Crystal record: CsAgCdS2 (I-4m2)

CsAgCdS2 was modelled from CsAgCdTe2 (I-4m2; itself a constructed crystal) by replacing Te by S.

VASP relaxed the cell in HSE06, with PBE PAW potentials (S, Ag, Cd, Cs_sv), a 450 eV cutoff, Gaussian smearing of 0.02 eV, 25% exact exchange screened at 0.2 1/Å, and energies, forces and stresses corrected to twice the k-points along each axis by r2SCAN's change. That geometry also served for G0W0@r2SCAN (VASP). A copy was also relaxed with r2SCAN (VASP).

Computing times, on virtual CPUs of a shared Intel Xeon server
Method | k-points | One run
HSE06 (VASP) | 3×3×3 | 3 min on 1 CPU
r2SCAN (VASP) | 5×5×5 | 74 s on 1 CPU
mBJ (VASP) | 5×5×5 | 69 s on 1 CPU
mTASK (VASP) | 5×5×5 | 68 s on 1 CPU
RS-DDH (VASP) | 3×3×3 | 2.4 min on 1 CPU
G0W0@r2SCAN (VASP) | 3×3×3 | 14 min on 16 CPUs
evGW0@r2SCAN (VASP) | 3×3×3 | 16 min on 16 CPUs
RPA@r2SCAN (VASP) | n/a | 91 min on 16 CPUs
G0W0+BSE (VASP) | 6×6×6 | 14 min on 16 CPUs
One run is the wall time to compute the 5-atom cell from scratch, at fixed geometry with those k-points, plus any analysis of its bands, orbitals and charges, which differs between methods. One run of RS-DDH (VASP) leaves out the run for its permittivity. Semilocal runs correct the energies, forces and stresses of HSE06 (VASP) for a coarse k-mesh, and a single run's time leaves them out. The time of a method with +BSE in its name includes its semilocal bands and screening, but not the run whose gap it borrows. The RPA's time for a cell covers about twenty starts of its program, on the primitive cell and several k-meshes, which count as one run.

The G0W0@r2SCAN gap is rough, as its basis and k-mesh aren't fully converged. The formation energy's elemental references include the S8 molecule. Optical values are for the mean permittivity over polarisations, from direct transitions, broadened by 0.1 eV or more, and lack excitons, local fields and phonons. They have a k-mesh of their own, which can leave them a few per cent off. For G0W0@r2SCAN they come from the transitions of r2SCAN, all moved by the difference between the direct gaps, which can jump by a few tenths of an eV where that gap changes its k-point or its bands. For HSE06 they come from its own bands, often on a coarser mesh. The onset of absorption is not the band gap. In tests on known crystals, it was typically 23% too low in PBEsol and 8% too low in r2SCAN, but 9% too high with the hybrid HSE06. They have a k-mesh of their own (12×12×12), which can leave them a few per cent off. In tests on transparent crystals, the index at 589 nm was typically 11% too high in PBEsol and 6% too high in r2SCAN, and 3 or 4% off with the hybrid HSE06. The HSE06 k-mesh is coarse, which can put its gap about 0.1 eV off.

Property | HSE06 | G0W0@r2SCAN | r2SCAN
Band gap (eV) | 2.05 | 2.22 | 1.44
Formation energy (eV/atom) | −0.756 | n/a | −0.829
Volume per atom (Å³) | 27.22 | n/a | 26.78
Onset of strong absorption (10 per μm), in eV | 3.48 | 3.40 | n/a
Reflectance at 589 nm (%) | 16.9 | 16.9 | 18.6

In HSE06 the gap is direct; the valence edge is mainly S p and Ag d; the conduction edge is mainly S s, Cd s and S p. The self-consistent evGW0@r2SCAN in the program VASP gives a band gap of 2.33 eV. Local-orbital BLYP in the program SIESTA disagrees on the volume per atom, giving 30.10 Å³.

At 0 K, PBEsol in the program GPAW finds no imaginary vibration at the zone centre. The RPA's numerical error is about 5 meV per atom in a crystal with a clear gap and 15 in one without, or at times three times that, so it doesn't resolve smaller differences. In RPA@r2SCAN (VASP), at the HSE06 geometry, this crystal's formation energy from the elements is −0.880 eV/atom.

The crystal is tetragonal (I-4m2). Its primitive cell in extended XYZ format, in Å:
5
Lattice="-4.3293 0 0 0 4.3293 0 2.1646 -2.1646 -7.262" pbc="T T T"
Ag 0 2.165 -3.631
Cd -2.165 0 -3.631
S -2.165 2.165 -2.121
S 0 0 -5.141
Cs 0 0 0